Relaxed surfaces of Sc6C2GeSe3 (C2/m)

Miller indices refer to the conventional cell with roughly a = 6.3 Å, b = 10.9 Å, c = 6.5 Å, beta = 108.8°. A slab's termination, or an adsorbate's site, needn't be the most stable one. Unless it was free, the lattice is the bulk crystal's, which may come from another functional.

A (10-1) slab (6 C, 3 Ge, 18 Sc and 9 Se atoms), relaxed in RPBE:
36
Lattice="7.5836 0 0 0 11.0543 0 0 0 20.6616" pbc="T T F"
Se 1.949 1.778 7.37
Ge 5.762 5.527 7.385
Se 1.949 9.276 7.37
Se 1.923 5.527 7.604
Sc 4.146 3.39 7.685
Sc 4.146 7.664 7.685
Sc 4.238 0 7.778
Sc 7.261 0 7.75
C 5.695 1.751 7.956
Sc 7.523 3.549 8.032
Sc 7.523 7.505 8.032
C 5.695 9.303 7.956
Sc 5.841 1.963 10.179
Sc 5.841 9.091 10.179
Ge 0 0 10.331
Se 3.792 0 10.331
C 0 3.718 10.331
Se 3.792 3.772 10.331
Sc 1.555 5.527 10.335
Sc 6.029 5.527 10.327
C 0 7.336 10.331
Se 3.792 7.283 10.331
Sc 1.742 1.963 10.482
Sc 1.742 9.091 10.482
Sc 0.061 3.549 12.63
Sc 0.061 7.505 12.63
C 1.888 1.751 12.706
C 1.888 9.303 12.706
Sc 0.323 0 12.911
Sc 3.345 0 12.884
Sc 3.437 3.39 12.977
Sc 3.437 7.664 12.977
Se 5.661 5.527 13.058
Se 5.635 1.778 13.291
Ge 1.821 5.527 13.276
Se 5.635 9.276 13.291

A (10-1) slab with N added as an adsorbate (6 C, 3 Ge, 1 N, 18 Sc and 9 Se atoms), relaxed in RPBE with the first 22 atoms held:
37
Lattice="7.5836 0 0 0 11.0543 0 0 0 20.6616" pbc="T T F"
Se 1.949 1.778 6.12
Ge 5.762 5.527 6.135
Se 1.949 9.276 6.12
Sc 4.146 3.39 6.435
Se 1.923 5.527 6.354
Sc 4.146 7.664 6.435
Sc 4.238 0 6.528
Sc 7.261 0 6.5
C 5.695 1.751 6.706
C 5.695 9.303 6.706
Sc 7.523 3.549 6.782
Sc 7.523 7.505 6.782
Sc 5.841 1.963 8.929
Sc 5.841 9.091 8.929
Ge 0 0 9.081
Se 3.792 0 9.081
C 0 3.718 9.081
Se 3.792 3.772 9.081
Sc 1.555 5.527 9.085
Sc 6.029 5.527 9.077
C 0 7.336 9.081
Se 3.792 7.283 9.081
Sc 1.746 2.001 9.207
Sc 1.733 9.076 9.212
Sc 7.578 3.562 11.346
C 1.792 1.761 11.396
Sc 0.096 7.489 11.38
C 1.826 9.163 11.443
Sc 3.659 3.599 11.692
Sc 3.409 7.578 11.719
Sc 0.205 10.866 11.723
Sc 3.331 10.934 11.67
Se 5.631 5.507 11.82
Se 5.599 1.752 12.014
Ge 1.795 5.461 12.067
Se 5.587 9.183 12.131
N 1.769 1.087 12.516

A (10-1) slab with N added as an adsorbate (6 C, 3 Ge, 1 N, 18 Sc and 9 Se atoms), relaxed in RPBE with the first 22 atoms held:
37
Lattice="7.5836 0 0 0 11.0543 0 0 0 20.6616" pbc="T T F"
Se 1.949 1.778 6.12
Ge 5.762 5.527 6.135
Se 1.949 9.276 6.12
Sc 4.146 3.39 6.435
Se 1.923 5.527 6.354
Sc 4.146 7.664 6.435
Sc 4.238 0 6.528
Sc 7.261 0 6.5
C 5.695 1.751 6.706
C 5.695 9.303 6.706
Sc 7.523 3.549 6.782
Sc 7.523 7.505 6.782
Sc 5.841 1.963 8.929
Sc 5.841 9.091 8.929
Ge 0 0 9.081
Se 3.792 0 9.081
C 0 3.718 9.081
Se 3.792 3.772 9.081
Sc 1.555 5.527 9.085
Sc 6.029 5.527 9.077
C 0 7.336 9.081
Se 3.792 7.283 9.081
Sc 1.761 1.981 9.232
Sc 1.693 9.033 9.205
Sc 0.135 3.55 11.398
Sc 7.491 7.377 11.367
C 1.936 1.875 11.452
C 1.445 8.816 11.589
Sc 0.418 0.021 11.674
Sc 3.575 0.298 11.67
Sc 3.489 3.53 11.728
Sc 3.485 7.609 11.731
Se 5.539 5.5 11.842
N 2.304 9.772 11.789
Se 5.634 9.309 11.996
Se 5.747 1.863 12.147
Ge 1.802 5.541 12.108

A (131) slab (6 C, 3 Ge, 18 Sc and 9 Se atoms), relaxed in RPBE:
36
Lattice="8.435 0 0 -3.6205 9.9599 0 0 0 20.6718" pbc="T T F"
Ge 4.007 4.199 7.402
Se 0.524 5.929 7.436
Se 2.188 9.23 7.39
Se 7.363 2.508 7.56
Sc 3.51 6.85 7.616
Sc 1.606 2.98 7.708
Sc -0.68 8.499 7.761
Sc -3.407 9.876 7.874
C 2.298 0.851 7.995
Sc 4.645 1.642 8.045
Sc 6.444 5.247 8.025
C 5.574 7.658 7.973
Se 2.983 6.692 10.2
Sc 5.606 7.385 10.195
Sc 2.538 0.957 10.252
C 4.843 1.792 10.345
Se 1.414 3.415 10.336
Sc 4.228 4.105 10.307
C 6.42 5.038 10.327
Ge -0.396 8.395 10.336
Sc 7.035 2.725 10.365
Sc 0.29 5.874 10.42
Se 8.28 0.139 10.472
Sc 2.036 9.406 10.476
Sc 4.819 1.583 12.647
Sc -1.818 5.189 12.627
C 0.529 5.98 12.677
C 2.069 9.133 12.699
Sc 2.614 6.915 12.798
Sc -0.112 8.291 12.911
Sc 1.222 3.851 12.964
Se 3.9 4.323 13.112
Sc 4.132 9.94 13.056
Se 2.304 0.902 13.235
Ge 7.255 2.632 13.27
Se 5.454 7.56 13.282

A (131) slab with N added as an adsorbate (6 C, 3 Ge, 1 N, 18 Sc and 9 Se atoms), relaxed in RPBE with the first 22 atoms held:
37
Lattice="8.435 0 0 -3.6205 9.9599 0 0 0 20.6718" pbc="T T F"
Se 2.188 9.23 6.14
Ge 4.007 4.199 6.152
Se 0.524 5.929 6.186
Se 7.363 2.508 6.31
Sc 3.51 6.85 6.366
Sc 1.606 2.98 6.458
Sc -0.68 8.499 6.511
Sc -3.407 9.876 6.624
C 2.298 0.851 6.745
C 5.574 7.658 6.723
Sc 4.645 1.642 6.795
Sc 6.444 5.247 6.775
Se 2.983 6.692 8.95
Sc 5.606 7.385 8.945
Sc 2.538 0.957 9.002
C 4.843 1.792 9.095
Sc 7.035 2.725 9.115
Se 1.414 3.415 9.086
Sc 4.228 4.105 9.057
C 6.42 5.038 9.077
Ge -0.396 8.395 9.086
Se 8.28 0.139 9.222
Sc 0.275 5.841 9.149
Sc 2.033 9.43 9.21
Sc 6.497 5.2 11.334
Sc 4.863 1.621 11.386
C 0.444 6.029 11.358
C 2.068 9.296 11.444
Sc 2.674 7.03 11.586
Sc 1.322 3.578 11.688
Sc -0.107 8.499 11.725
Sc 7.768 0.063 11.8
Se 3.893 4.358 11.862
Se 2.28 1.011 12.027
Ge 7.273 2.713 12.066
Se 5.431 7.63 12.07
N 0.749 6.638 12.471

A (131) slab with N added as an adsorbate (6 C, 3 Ge, 1 N, 18 Sc and 9 Se atoms), relaxed in RPBE with the first 22 atoms held:
37
Lattice="8.435 0 0 -3.6205 9.9599 0 0 0 20.6718" pbc="T T F"
Se 2.188 9.23 6.14
Ge 4.007 4.199 6.152
Se 0.524 5.929 6.186
Se 7.363 2.508 6.31
Sc 3.51 6.85 6.366
Sc 1.606 2.98 6.458
Sc -0.68 8.499 6.511
Sc -3.407 9.876 6.624
C 2.298 0.851 6.745
C 5.574 7.658 6.723
Sc 4.645 1.642 6.795
Sc 6.444 5.247 6.775
Se 2.983 6.692 8.95
Sc 5.606 7.385 8.945
Sc 2.538 0.957 9.002
C 4.843 1.792 9.095
Sc 7.035 2.725 9.115
Se 1.414 3.415 9.086
Sc 4.228 4.105 9.057
C 6.42 5.038 9.077
Ge -0.396 8.395 9.086
Se 8.28 0.139 9.222
Sc 0.208 5.843 9.1
Sc 2.058 9.42 9.218
Sc 4.862 1.554 11.409
Sc 6.382 5.117 11.357
C 2.159 9.237 11.441
C -0.05 5.801 11.569
Sc 2.98 7.104 11.591
Sc 1.203 3.824 11.717
Sc 0.013 8.279 11.672
Sc 7.866 0.103 11.811
N 1.141 6.237 11.813
Se 3.866 4.273 11.875
Se 2.323 0.913 11.975
Ge 7.258 2.654 12.124
Se 5.551 7.656 12.126

A (131) slab with N added as an adsorbate (6 C, 3 Ge, 1 N, 18 Sc and 9 Se atoms), relaxed in RPBE with the first 22 atoms held:
37
Lattice="8.435 0 0 -3.6205 9.9599 0 0 0 20.6718" pbc="T T F"
Se 2.188 9.23 6.14
Ge 4.007 4.199 6.152
Se 0.524 5.929 6.186
Se 7.363 2.508 6.31
Sc 3.51 6.85 6.366
Sc 1.606 2.98 6.458
Sc -0.68 8.499 6.511
Sc -3.407 9.876 6.624
C 2.298 0.851 6.745
C 5.574 7.658 6.723
Sc 4.645 1.642 6.795
Sc 6.444 5.247 6.775
Se 2.983 6.692 8.95
Sc 5.606 7.385 8.945
Sc 2.538 0.957 9.002
C 4.843 1.792 9.095
Sc 7.035 2.725 9.115
Se 1.414 3.415 9.086
Sc 4.228 4.105 9.057
C 6.42 5.038 9.077
Ge -0.396 8.395 9.086
Se 8.28 0.139 9.222
Sc 0.299 5.851 9.163
Sc 2.016 9.436 9.267
Sc 4.731 1.779 11.377
Sc -1.759 5.197 11.389
C 0.505 5.862 11.408
Sc 2.715 6.616 11.558
N 1.854 9.869 11.578
Sc 1.216 3.741 11.719
Sc -0.068 8.16 11.669
C 2.222 8.618 11.69
Sc 7.756 0.008 11.826
Se 2.184 0.928 11.944
Se 3.91 4.273 11.98
Se 5.572 7.563 11.998
Ge 7.257 2.642 12.087
